Relaxed surfaces of RbTaN2 (I-42d)

Miller indices refer to the conventional cell with roughly a = 6.0 Å, c = 8.7 Å. A slab's termination, or an adsorbate's site, needn't be the most stable one. Unless it was free, the lattice is the bulk crystal's, which may come from another functional.

A (101) slab (12 N, 6 Rb and 6 Ta atoms), relaxed in r2SCAN with the first 8 atoms held:
24
Lattice="6.011 0 0 -3.0055 5.2857 0 0 0 29.4979" pbc="T T F"
Ta 0 0.159 12.895
N 4.508 1.359 13.07
N 2.467 3.696 13.513
N 1.503 0.747 13.955
Ta 3.005 1.947 14.131
Rb 0 3.736 15.367
N 3.544 1.987 15.985
Rb 0 0.238 16.603
Ta 0.108 3.687 7.993
N -1.282 4.893 8.26
N -0.309 2.057 8.808
N 1.614 4.342 8.871
Ta 0.134 0.206 9.197
Rb 3.062 1.945 10.19
N 0.557 0.082 11.02
Rb 0.014 3.692 11.688
Ta 2.944 2.064 17.859
N 1.469 3.283 17.987
N 2.397 0.359 18.559
N 4.397 2.646 18.977
Ta -0.053 3.841 19.124
Rb 5.864 0.203 20.126
N 0.521 3.924 20.885
Rb 2.819 1.867 21.357

A (101) slab (24 N, 12 Rb and 12 Ta atoms), relaxed in r2SCAN with the first 22 atoms held:
48
Lattice="6.011 0 0 0 10.5714 0 0 0 30.734" pbc="T T F"
Rb 3.005 1.868 12.277
Rb 0 7.153 12.277
N 0.538 0.119 12.895
N 3.544 5.405 12.895
Rb 0 3.656 13.513
Rb 3.005 8.942 13.513
Ta 0 0.159 14.749
Ta 3.005 5.445 14.749
N 4.508 1.359 14.924
N 1.503 6.645 14.924
N 2.467 3.696 15.367
N 5.473 8.982 15.367
N 1.503 0.747 15.81
N 4.508 6.033 15.81
Ta 3.005 1.947 15.985
Ta 0 7.233 15.985
Rb 0 3.736 17.221
Rb 3.005 9.021 17.221
N 3.544 1.987 17.839
N 0.538 7.273 17.839
Rb 0 0.238 18.457
Rb 3.005 5.524 18.457
N 3.401 8.826 8.093
Rb 3.297 1.176 8.234
Rb 0.109 7.852 8.288
Ta 0.08 3.628 9.862
Ta 3.047 8.854 9.887
N 4.808 4.968 10.132
N 1.634 10.223 10.073
N 5.448 1.974 10.469
N 2.449 7.088 10.565
N 1.692 4.033 10.738
N 4.703 9.436 10.776
Ta 0.069 0.156 11.028
Ta 3.101 5.385 11.026
Ta 3.101 2.006 19.708
Ta 0.069 7.236 19.706
N 1.692 3.359 19.996
N 4.703 8.527 19.958
N 2.449 0.303 20.169
N 5.448 5.418 20.265
N 4.808 2.424 20.602
N 1.634 7.74 20.661
Ta 3.047 9.109 20.847
Ta 0.08 3.764 20.872
Rb 0.109 10.111 22.446
Rb 3.297 6.215 22.5
N 3.401 9.137 22.641

A (100) slab (16 N, 8 Rb and 8 Ta atoms), relaxed in r2SCAN with the first 14 atoms held:
32
Lattice="6.011 0 0 0 8.6961 0 0 0 27.922" pbc="T T F"
N 1.503 1.087 11.92
Ta 3.005 0 12.458
Ta 0 2.174 12.458
Rb 3.005 4.348 12.458
Rb 0 6.522 12.458
N 4.508 1.087 12.996
N 0.538 3.261 13.961
N 2.467 7.609 13.961
N 4.508 5.435 14.926
Rb 0 0 15.464
Rb 3.005 2.174 15.464
Ta 0 4.348 15.464
Ta 3.005 6.522 15.464
N 1.503 5.435 16.002
Rb 5.914 7.591 7.639
N 2.704 7.781 8.15
N 4.524 5.356 8.889
Rb 3.056 1.576 9.441
Ta 5.952 4.308 9.429
Ta 2.995 6.543 9.448
N 1.35 5.443 9.833
N 5.453 3.331 10.966
N 3.519 7.536 11.03
N 5.497 3.188 16.892
N 3.564 7.679 16.956
N 1.656 1.095 18.089
Ta 0.01 2.194 18.474
Rb 5.96 5.924 18.481
Ta 3.065 8.656 18.493
N 4.493 1.008 19.033
N 0.302 3.433 19.772
Rb 3.102 3.243 20.283

A (301) slab (24 N, 12 Rb and 12 Ta atoms), relaxed in r2SCAN with the first 19 atoms held:
48
Lattice="6.011 0 0 -3.0055 13.3859 0 0 0 28.5913" pbc="T T F"
Ta 3.005 6.356 12.099
N 1.503 5.175 12.379
Rb 0 8.474 12.587
N -0.538 2.84 12.831
Rb 3.005 10.593 13.075
N 1.503 0.505 13.283
Ta 0 12.711 13.563
N 3.544 7.077 13.808
Ta 0 1.444 14.052
N 4.508 0.264 14.332
Rb 3.005 3.562 14.54
N -0.538 11.314 14.784
Rb 0 5.681 15.028
N 1.503 8.979 15.236
Ta 3.005 7.799 15.516
N 0.538 2.166 15.76
Ta 0 9.918 16.004
N -1.503 8.738 16.284
Rb 3.005 12.036 16.492
Rb 0.074 8.427 7.693
N 3.276 8.227 8.121
Rb 2.794 5.477 8.769
N 1.45 10.405 9.375
Ta 2.991 9.15 9.663
N 0.523 3.335 10.024
Ta 0.034 11.332 10.119
N -1.393 10.163 10.298
Rb 0.005 0.48 10.649
N 2.479 7.825 10.971
Rb 2.995 2.515 11.177
N 4.408 5.356 11.251
Ta -0.015 4.243 11.555
N 0.556 11.999 11.822
N 2.502 6.297 16.713
N 4.5 4.018 17.234
Rb 2.968 0.723 17.279
Ta 0.024 2.817 17.45
N 0.513 10.724 17.655
Ta 3.003 4.938 17.902
N 1.572 3.764 18.151
N 5.611 1.273 18.519
Rb 0.055 7.637 18.627
N -1.606 12.4 19.445
Ta 0.062 11.278 19.462
Ta 0 0.099 19.954
N 1.584 12.35 20.221
N -0.165 9.765 20.435
Rb 3.007 9.874 20.973

A (112) slab (16 N, 8 Rb and 8 Ta atoms), relaxed in r2SCAN with the first 14 atoms held:
32
Lattice="6.0804 0 0 0 8.5008 0 0 0 28.0577" pbc="T T F"
N 1.924 4.932 11.965
N 4.964 5.694 11.965
Rb 0.138 0 12.237
Rb 3.178 2.125 12.237
Ta 0.138 4.25 12.237
Ta 3.178 6.376 12.237
N 5.987 3.568 14.029
N 2.947 7.058 14.029
N 5.033 0.682 15.004
N 1.993 1.443 15.004
Ta 3.247 0 15.276
Ta 0.207 2.125 15.276
Rb 3.247 4.25 15.276
Rb 0.207 6.376 15.276
Rb 5.815 7.417 7.375
N 2.93 7.073 8.03
N 1.061 0.884 8.929
N 4.253 1.335 8.855
Ta 5.86 2.181 9.156
Ta 2.808 8.47 9.196
Rb 3.036 4.601 9.274
N 5.883 2.835 10.933
N 2.889 7.837 11.028
N 6.07 2.935 16.985
N 3.028 7.736 17.084
N 2.236 4.92 18.212
N 5.123 5.781 18.301
Rb 0.229 0.446 18.373
Ta 0.362 4.229 18.363
Ta 3.369 6.381 18.373
N 0.292 3.247 19.897
Rb 3.365 3.083 20.195
